Relaxed crystal structures

AgCdSCl (P-4m2), relaxed in HSE06+D3:
{"group": "P-4m2", "cell": {"a": 4.089, "c": 11.273}, "sites": [["Ag", "1a", 0, 0, 0], ["Ag", "1b", 0.5, 0.5, 0], ["S", "2g", 0, 0.5, 0.1486], ["Cd", "2e", 0, 0, 0.2826], ["Cl", "2g", 0, 0.5, 0.5935]]}

Cd2(OH)SCl (R-3m), relaxed in HSE06+D3:
{"group": "R-3m", "cell": {"a": 3.721, "c": 49.623}, "sites": [["Cd", "6c", 0, 0, 0.0439], ["Cd", "6c", 0, 0, 0.441], ["S", "6c", 0, 0, 0.7424], ["Cl", "6c", 0, 0, 0.1376], ["O", "6c", 0, 0, 0.3567], ["H", "6c", 0, 0, 0.3373]]}

CaCd3(OH)S3Cl (Pmc21), relaxed in HSE06+D3:
{"group": "Pmc2_1", "cell": {"a": 4.006, "b": 30.901, "c": 6.832}, "sites": [["Cd", "2a", 0, 0.039, 0.003], ["S", "2a", 0, 0.0371, 0.372], ["Cd", "2b", 0.5, 0.0767, 0.5032], ["S", "2b", 0.5, 0.0787, 0.8722], ["Cd", "2b", 0.5, 0.1549, 0.0028], ["S", "2b", 0.5, 0.1527, 0.3717], ["Cd", "2a", 0, 0.1923, 0.5029], ["S", "2a", 0, 0.1948, 0.872], ["Cd", "2a", 0, 0.2711, 0], ["S", "2a", 0, 0.2682, 0.3715], ["Cd", "2b", 0.5, 0.3062, 0.5128], ["S", "2b", 0.5, 0.3135, 0.8806], ["H", "2a", 0, 0.3529, 0.7358], ["H", "2b", 0.5, 0.3489, 0.1874], ["O", "2a", 0, 0.3815, 0.6804], ["O", "2b", 0.5, 0.364, 0.3113], ["Ca", "2a", 0, 0.4051, 0.3698], ["Ca", "2b", 0.5, 0.4099, 0.8184], ["Cl", "2a", 0, 0.4461, 0.0309], ["Cl", "2b", 0.5, 0.4592, 0.503]]}

Cd4(OH)S3Br (P21/m), relaxed in HSE06+D3:
{"group": "P2_1/m", "cell": {"a": 4.145, "b": 4.079, "c": 26.018, "beta": 93.41}, "sites": [["H", "2e", 0.43, 0.25, 0.0287], ["O", "2e", 0.1983, 0.25, 0.0247], ["Cd", "2e", 0.0602, 0.75, 0.0568], ["S", "2e", 0.5936, 0.75, 0.1126], ["Cd", "2e", 0.629, 0.25, 0.1693], ["S", "2e", 0.1484, 0.25, 0.2243], ["Cd", "2e", 0.1681, 0.75, 0.2809], ["S", "2e", 0.6888, 0.75, 0.336], ["Cd", "2e", 0.71, 0.25, 0.3925], ["Br", "2e", 0.2326, 0.25, 0.4532]]}

Cd5(SH)2S3Br2 (P21/m), relaxed in HSE06+D3:
{"group": "P2_1/m", "cell": {"a": 4.122, "b": 4.106, "c": 39.624, "beta": 90.01}, "sites": [["H", "2e", 0.5916, 0.25, 0.0223], ["S", "2e", 0.2781, 0.25, 0.0316], ["Cd", "2e", 0.3039, 0.75, 0.0688], ["S", "2e", 0.8033, 0.75, 0.1053], ["Cd", "2e", 0.8025, 0.25, 0.1421], ["S", "2e", 0.3026, 0.25, 0.1786], ["Cd", "2e", 0.303, 0.75, 0.2153], ["S", "2e", 0.8031, 0.75, 0.2518], ["Cd", "2e", 0.8013, 0.25, 0.2884], ["Br", "2e", 0.3018, 0.25, 0.3285], ["H", "2e", 0.4906, 0.75, 0.3795], ["S", "2e", 0.7944, 0.75, 0.3918], ["Cd", "2e", 0.746, 0.25, 0.4287], ["Br", "2e", 0.2488, 0.25, 0.4689]]}

Cd5(SH)2S3BrCl (Pmn21), relaxed in HSE06+D3:
{"group": "Pmn2_1", "cell": {"a": 4.114, "b": 38.627, "c": 4.123}, "sites": [["H", "2a", 0, 0.019, 0.58], ["S", "2a", 0, 0.0323, 0.2789], ["Cd", "2a", 0, 0.93, 0.8307], ["S", "2a", 0, 0.8925, 0.3273], ["Cd", "2a", 0, 0.1451, 0.8233], ["S", "2a", 0, 0.1825, 0.3236], ["Cd", "2a", 0, 0.78, 0.8242], ["S", "2a", 0, 0.7426, 0.3242], ["Cd", "2a", 0, 0.2949, 0.8224], ["Br", "2a", 0, 0.336, 0.3229], ["H", "2a", 0, 0.6116, 1.0123], ["S", "2a", 0, 0.5988, 0.3153], ["Cd", "2a", 0, 0.4387, 0.7657], ["Cl", "2a", 0, 0.4744, 0.2686]]}

Cd5(SH)2S3BrCl (Cm), relaxed in HSE06+D3:
{"group": "Cm", "cell": {"a": 39.063, "b": 4.134, "c": 4.09, "beta": 96.07}, "sites": [["H", "2a", 0.0194, 0, 0.599], ["S", "2a", 0.0326, 0, 0.3088], ["Cd", "2a", 0.5691, 0, 0.3966], ["S", "2a", 0.6076, 0, 0.9323], ["Cd", "2a", 0.144, 0, 0.9651], ["S", "2a", 0.1823, 0, 0.5042], ["Cd", "2a", 0.7186, 0, 0.5416], ["S", "2a", 0.7571, 0, 0.0804], ["Cd", "2a", 0.2933, 0, 0.1147], ["Br", "2a", 0.3354, 0, 0.6579], ["H", "2a", 0.8848, 0, 0.9082], ["S", "2a", 0.9005, 0, 0.2169], ["Cd", "2a", 0.4363, 0, 0.1822], ["Cl", "2a", 0.4734, 0, 0.7252]]}

Cd5(SH)2S3BrCl (Cmc21), relaxed in HSE06+D3:
{"group": "Cmc2_1", "cell": {"a": 4.122, "b": 48.775, "c": 6.584}, "sites": [["Cd", "4a", 0, 0.0253, 0], ["S", "4a", 0, 0.0238, 0.382], ["Cd", "4a", 0, 0.548, 0.503], ["S", "4a", 0, 0.5501, 0.8842], ["Cd", "4a", 0, 0.6, -0.0142], ["Br", "4a", 0, 0.5995, 0.3906], ["S", "4a", 0, 0.124, 0.8606], ["H", "4a", 0, 0.1433, 1.0075], ["H", "4a", 0, 0.1452, 0.5038], ["S", "4a", 0, 0.1651, 0.3618], ["Cd", "4a", 0, 0.6882, 0.495], ["Cl", "4a", 0, 0.6893, 0.8802], ["Cd", "4a", 0, 0.738, -0.0026], ["S", "4a", 0, 0.7376, 0.3788]]}
